Relaxed surfaces of PrAlO3 (Pm-3m)

Miller indices refer to the conventional cell with roughly a = 3.8 Å. A slab's termination, or an adsorbate's site, needn't be the most stable one. Unless it was free, the lattice is the bulk crystal's, which may come from another functional.

A (110) slab (12 Al, 36 O and 12 Pr atoms), relaxed in r2SCAN with the first 24 atoms held:
60
Lattice="5.3242 0 0 0 7.5295 0 0 0 31.5325" pbc="T T F"
O 1.331 0 13.104
O 3.993 0 13.104
O 1.331 3.765 13.104
O 3.993 3.765 13.104
Al 0 0 14.435
O 0 1.882 14.435
Pr 2.662 1.882 14.435
Al 0 3.765 14.435
O 0 5.647 14.435
Pr 2.662 5.647 14.435
O 1.331 0 15.766
O 3.993 0 15.766
O 1.331 3.765 15.766
O 3.993 3.765 15.766
Al 2.662 0 17.097
Pr 0 1.882 17.097
O 2.662 1.882 17.097
Al 2.662 3.765 17.097
Pr 0 5.647 17.097
O 2.662 5.647 17.097
O 1.331 0 18.428
O 3.993 0 18.428
O 1.331 3.765 18.428
O 3.993 3.765 18.428
O 1.702 0 8.058
O 3.623 3.765 8.058
O 0 1.882 9.035
O 0 5.647 9.035
Al 0.233 0 9.13
Pr 2.662 1.882 9.059
Al 5.091 3.765 9.13
Pr 2.662 5.647 9.059
O 3.906 0 10.215
O 1.418 3.765 10.215
O 1.19 0 10.631
O 4.134 3.765 10.631
O 2.662 1.882 11.743
O 2.662 5.647 11.743
Al 2.64 0 11.759
Pr 0 1.882 11.775
Al 2.685 3.765 11.759
Pr 0 5.647 11.775
Al 5.302 0 19.773
O 0 1.882 19.789
Pr 2.662 1.882 19.757
Al 0.022 3.765 19.773
O 0 5.647 19.789
Pr 2.662 5.647 19.757
O 3.852 0 20.902
O 1.472 3.765 20.902
O 1.244 0 21.317
O 4.08 3.765 21.317
Al 2.896 0 22.403
Al 2.429 3.765 22.403
Pr 0 1.882 22.474
O 2.662 1.882 22.497
Pr 0 5.647 22.474
O 2.662 5.647 22.497
O 4.364 0 23.474
O 0.961 3.765 23.474

A (211) slab (7 Al, 21 O and 7 Pr atoms), relaxed in r2SCAN:
35
Lattice="5.3242 0 0 0 6.5207 0 0 0 26.3187" pbc="T T F"
O 2.778 5.476 7.49
Pr 2.652 0.913 8.539
O 0.229 0.783 8.683
Al 2.735 4.289 8.701
O 4.057 3.262 9.222
O 1.407 3.283 9.252
Al 0.07 2.146 9.949
O 2.696 5.453 10.101
Pr 0.065 5.446 10.156
O 4.034 1.095 10.806
O 1.415 1.137 10.947
Al 2.741 0.015 11.64
Pr 2.738 3.186 11.625
O 0.04 3.259 11.591
O 4.079 5.441 12.368
O 1.404 5.451 12.412
Pr 0.08 1.087 13.159
O 2.821 1.087 13.159
Al 0.069 4.347 13.159
O 1.404 3.244 13.907
O 4.079 3.253 13.951
Al 2.741 2.159 14.679
O 0.04 5.435 14.728
Pr 2.738 5.509 14.694
O 1.415 1.037 15.372
O 4.034 1.079 15.512
Pr 0.065 3.249 16.163
O 2.696 3.242 16.218
Al 0.07 0.027 16.37
O 1.407 5.412 17.066
O 4.057 5.432 17.097
O 0.229 1.39 17.635
Al 2.735 4.406 17.618
Pr 2.652 1.261 17.779
O 2.778 3.219 18.829

A (210) slab (14 Al, 42 O and 14 Pr atoms), relaxed in r2SCAN:
70
Lattice="7.5295 0 0 0 8.4182 0 0 0 27.3455" pbc="T T F"
O 2.712 1.215 7.455
Pr 2.038 7.501 7.926
O 0.188 3.282 8.045
O 3.582 5.73 8.623
O 0.155 5.972 8.551
Al 3.835 1.488 8.717
O 5.537 1.841 8.727
Al 7.288 1.79 8.798
Pr 5.833 4.585 9.053
O 0.322 0.141 9.201
Pr 1.758 4.279 9.482
O 3.61 8.381 9.578
O 3.403 2.545 10.114
O 5.657 6.773 10.228
Al 7.501 6.822 10.182
Al 3.794 6.685 10.295
O 1.844 6.726 10.435
O 0.072 2.324 10.467
O 7.399 4.997 11.011
Pr 5.568 0.815 11.233
O 3.81 5.069 11.228
Pr 1.837 0.803 11.256
Al 3.708 3.368 11.943
O 7.401 7.661 11.926
O 5.575 3.248 11.978
Al 7.476 3.357 11.984
O 1.839 3.466 12.008
O 3.855 7.566 11.987
O 3.675 1.645 12.759
Pr 1.885 5.847 12.83
Pr 5.613 5.84 12.756
O 0.011 1.736 12.952
O 7.471 4.297 13.621
O 1.847 8.32 13.609
Al 7.496 0.031 13.69
O 5.612 0.098 13.737
O 3.706 4.121 13.725
Al 3.731 8.387 13.656
O 3.775 6.682 14.393
Pr 5.65 2.571 14.515
Pr 1.848 2.578 14.59
O 7.439 6.773 14.586
O 5.604 4.952 15.337
O 3.636 0.758 15.42
O 0.09 0.853 15.358
Al 3.712 5.061 15.361
Al 7.473 5.05 15.402
O 1.811 5.17 15.367
O 0.046 3.349 16.118
Pr 1.804 7.604 16.112
Pr 5.602 7.615 16.089
O 3.635 3.422 16.335
O 5.609 1.693 16.91
O 3.837 6.094 16.878
O 1.892 1.645 17.118
Al 0.029 1.733 17.051
Al 3.737 1.597 17.164
O 7.168 5.873 17.231
O 7.375 0.038 17.768
Pr 5.523 4.139 17.864
O 4.087 8.278 18.144
Pr 2.068 3.833 18.293
Al 3.523 6.628 18.548
O 1.773 6.578 18.618
Al 0.07 6.931 18.629
O 7.347 2.688 18.722
O 3.92 2.446 18.794
O 3.952 5.136 19.3
Pr 5.802 0.917 19.419
O 6.476 7.203 19.891
